Relaxed structures from a DFT study of N(CH3)2 adsorbed on Al/Ni-terminated NiAl(110) precovered with 6.4 O per nm²

They can include metastable forms and reference structures, such as a clean host or a free molecule. Learned potentials proposed many of the starting structures, and made any amorphous part.

A slab (Al32C2H6NNi32O6), relaxed in rev-vdW-DF2 with the first 32 atoms held:
79
Lattice="9.9787 0 0 -3.3262 9.408 0 0 0 25" pbc="T T F"
Ni 0 0 6
Al 2.495 0 6
Ni 4.989 0 6
Al 7.484 0 6
Al -0.832 2.352 6
Ni 1.663 2.352 6
Al 4.158 2.352 6
Ni 6.652 2.352 6
Ni -1.663 4.704 6
Al 0.832 4.704 6
Ni 3.326 4.704 6
Al 5.821 4.704 6
Al -2.495 7.056 6
Ni 0 7.056 6
Al 2.495 7.056 6
Ni 4.989 7.056 6
Al 0.832 1.176 8.037
Ni 3.326 1.176 8.037
Al 5.821 1.176 8.037
Ni 8.316 1.176 8.037
Ni 0 3.528 8.037
Al 2.495 3.528 8.037
Ni 4.989 3.528 8.037
Al 7.484 3.528 8.037
Al -0.832 5.88 8.037
Ni 1.663 5.88 8.037
Al 4.158 5.88 8.037
Ni 6.653 5.88 8.037
Ni -1.663 8.232 8.037
Al 0.832 8.232 8.037
Ni 3.326 8.232 8.037
Al 5.821 8.232 8.037
Al 2.479 0.011 9.999
Al 7.457 0.011 10.026
Ni 9.93 0.04 10.047
Al 4.126 2.356 10.048
Al 9.121 2.388 10.048
Al 0.804 4.717 10.03
Al 5.799 4.728 10.024
Al 2.476 7.068 10.013
Al 7.469 7.077 9.976
Ni 4.987 0.021 10.086
Ni 1.636 2.349 10.104
Ni 6.626 2.346 10.065
Ni 3.321 4.702 10.076
Ni 8.295 4.721 10.067
Ni 4.977 7.083 10.067
Ni -0.011 7.095 10.239
Ni -1.795 8.287 11.817
Ni 3.134 1.196 11.913
Ni 8.14 1.265 11.88
Ni 4.903 3.617 11.89
Ni 1.548 5.98 11.876
Ni 6.67 5.978 11.875
Ni 3.157 8.321 11.891
Ni -0.238 3.753 11.971
Al 7.376 3.666 12.286
Al 5.698 1.203 12.436
Al 0.711 1.278 12.387
Al 2.412 3.541 12.36
Al 4.172 5.915 12.396
Al 5.769 8.255 12.439
Al -0.957 6.022 12.492
Al 0.679 8.189 12.591
O 2.776 5.1 13.147
O 9.338 0.444 13.2
O 0.999 2.843 13.209
O 6.115 2.768 13.214
O 4.352 7.492 13.209
O 4.324 0.41 13.274
N -0.224 7.098 14.029
H -1.857 8.482 14.082
H 1.377 5.775 14.56
C -1.212 7.915 14.777
C 0.625 6.41 15.039
H -1.865 7.273 15.392
H -0.697 8.643 15.425
H -0.008 5.785 15.691
H 1.141 7.155 15.666

A slab (Al32C2H6NNi32O6), relaxed in rev-vdW-DF2 with the first 32 atoms held:
79
Lattice="9.9787 0 0 -3.3262 9.408 0 0 0 25" pbc="T T F"
Ni 0 0 6
Al 2.495 0 6
Ni 4.989 0 6
Al 7.484 0 6
Al -0.832 2.352 6
Ni 1.663 2.352 6
Al 4.158 2.352 6
Ni 6.652 2.352 6
Ni -1.663 4.704 6
Al 0.832 4.704 6
Ni 3.326 4.704 6
Al 5.821 4.704 6
Al -2.495 7.056 6
Ni 0 7.056 6
Al 2.495 7.056 6
Ni 4.989 7.056 6
Al 0.832 1.176 8.037
Ni 3.326 1.176 8.037
Al 5.821 1.176 8.037
Ni 8.316 1.176 8.037
Ni 0 3.528 8.037
Al 2.495 3.528 8.037
Ni 4.989 3.528 8.037
Al 7.484 3.528 8.037
Al -0.832 5.88 8.037
Ni 1.663 5.88 8.037
Al 4.158 5.88 8.037
Ni 6.653 5.88 8.037
Ni -1.663 8.232 8.037
Al 0.832 8.232 8.037
Ni 3.326 8.232 8.037
Al 5.821 8.232 8.037
Al 2.483 0.051 9.981
Ni 6.614 2.32 10.035
Al 4.126 2.374 10.032
Al 9.124 2.376 10.021
Al 0.812 4.737 10.043
Al 2.467 7.062 10.03
Al 7.437 7.061 10.05
Al 4.137 9.4 10.002
Ni 4.991 0.022 10.072
Ni 9.948 0.021 10.05
Ni 1.633 2.382 10.11
Ni 3.301 4.723 10.127
Al 5.794 4.739 10.054
Ni 8.292 4.742 10.12
Ni -0.03 7.093 10.098
Ni 4.977 7.057 10.099
Ni -1.683 8.356 11.82
Ni 8.157 1.233 11.855
Ni 3.15 1.271 11.911
Ni 4.821 3.626 11.918
Ni -0.234 3.693 11.922
Ni 3.191 8.337 11.88
Ni 6.65 5.915 12.036
Ni 1.446 6.061 11.965
Al 7.334 3.52 12.109
Al -0.924 6.017 12.331
Al 0.723 8.328 12.252
Al 5.763 8.265 12.331
Al 5.719 1.2 12.438
Al 0.746 1.265 12.403
Al 2.373 3.615 12.446
Al 4.082 5.904 12.444
O 4.335 0.396 13.246
O 9.359 0.413 13.167
O 0.96 2.84 13.222
O 6.076 2.787 13.184
O 4.393 7.494 13.182
O 2.656 5.186 13.252
N 7.83 5.922 13.822
H -2.148 8.041 14.061
H 8.251 3.863 14.254
C -2.365 7.127 14.646
C 7.839 4.766 14.74
H 6.577 7.19 15.02
H 6.832 4.53 15.117
H -1.68 7.126 15.513
H -1.472 4.976 15.594

A slab (Al32C2H6NNi32O6), relaxed in rev-vdW-DF2 with the first 32 atoms held:
79
Lattice="9.9787 0 0 -3.3262 9.408 0 0 0 25" pbc="T T F"
Ni 0 0 6
Al 2.495 0 6
Ni 4.989 0 6
Al 7.484 0 6
Al -0.832 2.352 6
Ni 1.663 2.352 6
Al 4.158 2.352 6
Ni 6.652 2.352 6
Ni -1.663 4.704 6
Al 0.832 4.704 6
Ni 3.326 4.704 6
Al 5.821 4.704 6
Al -2.495 7.056 6
Ni 0 7.056 6
Al 2.495 7.056 6
Ni 4.989 7.056 6
Al 0.832 1.176 8.037
Ni 3.326 1.176 8.037
Al 5.821 1.176 8.037
Ni 8.316 1.176 8.037
Ni 0 3.528 8.037
Al 2.495 3.528 8.037
Ni 4.989 3.528 8.037
Al 7.484 3.528 8.037
Al -0.832 5.88 8.037
Ni 1.663 5.88 8.037
Al 4.158 5.88 8.037
Ni 6.653 5.88 8.037
Ni -1.663 8.232 8.037
Al 0.832 8.232 8.037
Ni 3.326 8.232 8.037
Al 5.821 8.232 8.037
Al 2.461 0.028 10.05
Al 7.439 0.013 9.995
Al 4.145 2.359 9.993
Al 9.12 2.39 9.995
Al 0.794 4.73 10.037
Al 5.81 4.714 9.993
Al 2.458 7.083 10.037
Al 7.446 7.078 10.05
Ni 9.945 0.024 10.07
Ni 1.679 2.402 10.074
Ni -1.668 4.738 10.09
Ni 3.268 4.745 10.058
Ni 4.947 7.024 10.074
Ni -0.041 7.085 10.106
Ni 1.629 9.401 10.09
Ni 6.599 2.39 10.264
Ni 8.281 1.201 11.836
Ni 4.859 3.62 11.821
Ni 3.225 1.366 11.897
Ni -0.198 3.608 11.902
Ni 6.44 5.912 11.897
Ni 1.478 6.011 11.902
Ni 3.185 8.392 11.902
Ni -1.915 8.41 11.96
Al 0.72 1.266 12.228
Al 5.699 8.307 12.228
Al 2.36 3.604 12.428
Al -0.969 5.962 12.423
Al 4.041 5.982 12.428
Al 0.708 8.334 12.423
Al 5.776 1.305 12.52
Al 7.348 3.527 12.521
O 4.353 0.484 13.244
O 1.002 2.736 13.23
O 7.647 5.142 13.244
O 2.667 5.17 13.233
O -0.687 7.542 13.221
O 4.407 7.551 13.23
N 6.57 2.41 13.963
H 4.836 3.638 14.129
H 8.289 1.192 14.27
C 5.564 3.121 14.786
C 7.53 1.729 14.865
H 5.001 2.412 15.415
H 6.045 3.885 15.418
H 7.01 0.994 15.502
H 8.05 2.462 15.504

A slab (Al32C2H6NNi32O6), relaxed in rev-vdW-DF2 with the first 32 atoms held:
79
Lattice="9.9787 0 0 -3.3262 9.408 0 0 0 25" pbc="T T F"
Ni 0 0 6
Al 2.495 0 6
Ni 4.989 0 6
Al 7.484 0 6
Al -0.832 2.352 6
Ni 1.663 2.352 6
Al 4.158 2.352 6
Ni 6.652 2.352 6
Ni -1.663 4.704 6
Al 0.832 4.704 6
Ni 3.326 4.704 6
Al 5.821 4.704 6
Al -2.495 7.056 6
Ni 0 7.056 6
Al 2.495 7.056 6
Ni 4.989 7.056 6
Al 0.832 1.176 8.037
Ni 3.326 1.176 8.037
Al 5.821 1.176 8.037
Ni 8.316 1.176 8.037
Ni 0 3.528 8.037
Al 2.495 3.528 8.037
Ni 4.989 3.528 8.037
Al 7.484 3.528 8.037
Al -0.832 5.88 8.037
Ni 1.663 5.88 8.037
Al 4.158 5.88 8.037
Ni 6.653 5.88 8.037
Ni -1.663 8.232 8.037
Al 0.832 8.232 8.037
Ni 3.326 8.232 8.037
Al 5.821 8.232 8.037
Al 4.126 2.371 10.043
Al 9.119 2.38 10.024
Al 0.807 4.737 10.04
Al 5.774 4.702 9.989
Ni 8.271 4.7 10.028
Al 4.151 9.397 9.996
Al 2.442 0.005 10.083
Ni 4.997 0.034 10.078
Ni 9.96 0.047 10.055
Ni 6.613 2.326 10.058
Ni 1.644 2.368 10.096
Ni 3.288 4.717 10.107
Ni 4.951 7.05 10.069
Ni -0.009 7.124 10.099
Al 2.48 7.08 10.059
Al 7.445 7.134 10.052
Ni 8.115 1.243 11.843
Ni 6.574 5.878 11.832
Ni 3.177 1.291 11.924
Ni -0.234 3.689 11.936
Ni 4.856 3.674 11.915
Ni 3.273 8.38 11.913
Ni 1.444 6.069 11.971
Al -0.962 5.922 12.069
Ni -1.709 8.176 12.109
Al 7.362 3.59 12.211
Al 0.769 8.341 12.233
Al 0.721 1.279 12.291
Al 2.401 3.64 12.41
Al 4.117 5.995 12.449
Al 5.735 1.256 12.469
O 9.308 0.54 13.142
O 4.359 0.404 13.245
O 1.009 2.819 13.177
O 6.084 2.838 13.24
O 2.695 5.211 13.215
Al 6.042 8.188 13.156
O 4.416 7.533 13.315
N -2.34 7.993 14.176
H 7.382 5.883 14.345
H 1.27 0.658 14.664
H -1.019 6.483 14.948
C -2.099 6.715 14.869
C -1.822 9.068 15.05
H -0.728 8.989 15.158
H 7.47 6.761 15.895
H -2.28 8.988 16.053

A slab (Al32C2H6NNi32O6), relaxed in rev-vdW-DF2 with the first 32 atoms held:
79
Lattice="9.9787 0 0 -3.3262 9.408 0 0 0 25" pbc="T T F"
Ni 0 0 6
Al 2.495 0 6
Ni 4.989 0 6
Al 7.484 0 6
Al -0.832 2.352 6
Ni 1.663 2.352 6
Al 4.158 2.352 6
Ni 6.652 2.352 6
Ni -1.663 4.704 6
Al 0.832 4.704 6
Ni 3.326 4.704 6
Al 5.821 4.704 6
Al -2.495 7.056 6
Ni 0 7.056 6
Al 2.495 7.056 6
Ni 4.989 7.056 6
Al 0.832 1.176 8.037
Ni 3.326 1.176 8.037
Al 5.821 1.176 8.037
Ni 8.316 1.176 8.037
Ni 0 3.528 8.037
Al 2.495 3.528 8.037
Ni 4.989 3.528 8.037
Al 7.484 3.528 8.037
Al -0.832 5.88 8.037
Ni 1.663 5.88 8.037
Al 4.158 5.88 8.037
Ni 6.653 5.88 8.037
Ni -1.663 8.232 8.037
Al 0.832 8.232 8.037
Ni 3.326 8.232 8.037
Al 5.821 8.232 8.037
Al 2.466 0.019 10.032
Ni -0.01 0.059 10.048
Al 4.133 2.368 10.046
Al 5.79 4.716 10.018
Ni 4.934 7.043 10.047
Al 7.424 7.105 10.007
Al 4.163 9.402 10.01
Ni 5 0.029 10.076
Ni 6.625 2.33 10.072
Ni 1.647 2.374 10.096
Al 9.121 2.379 10.054
Al 0.804 4.727 10.05
Ni 3.298 4.71 10.097
Ni 8.284 4.712 10.055
Ni -0.016 7.088 10.065
Al 2.466 7.074 10.06
Ni 8.14 1.215 11.888
Ni 3.156 1.265 11.917
Ni 4.851 3.662 11.913
Ni 6.595 5.951 11.873
Ni -1.767 8.251 11.905
Ni 3.251 8.381 11.901
Ni -0.25 3.712 11.967
Ni 1.411 6.063 11.973
Al 7.358 3.621 12.241
Al -0.995 5.992 12.182
Al 0.703 8.323 12.247
Al 0.719 1.228 12.384
Al 2.388 3.614 12.407
Al 4.091 5.976 12.402
Al 5.729 1.244 12.471
O 4.349 0.389 13.235
O 9.321 0.485 13.234
O 0.992 2.814 13.182
O 6.075 2.831 13.234
O 2.677 5.195 13.187
O 4.375 7.515 13.245
Al 6.021 8.136 13.443
H 6.264 5.655 14.917
N 6.922 7.665 14.955
H 1.111 0.166 15.283
H -1.99 5.857 15.335
C 6.978 6.305 15.448
H -1.084 8.214 15.552
C -2.137 8.543 15.655
H 6.732 6.273 16.527
H -2.369 8.555 16.738
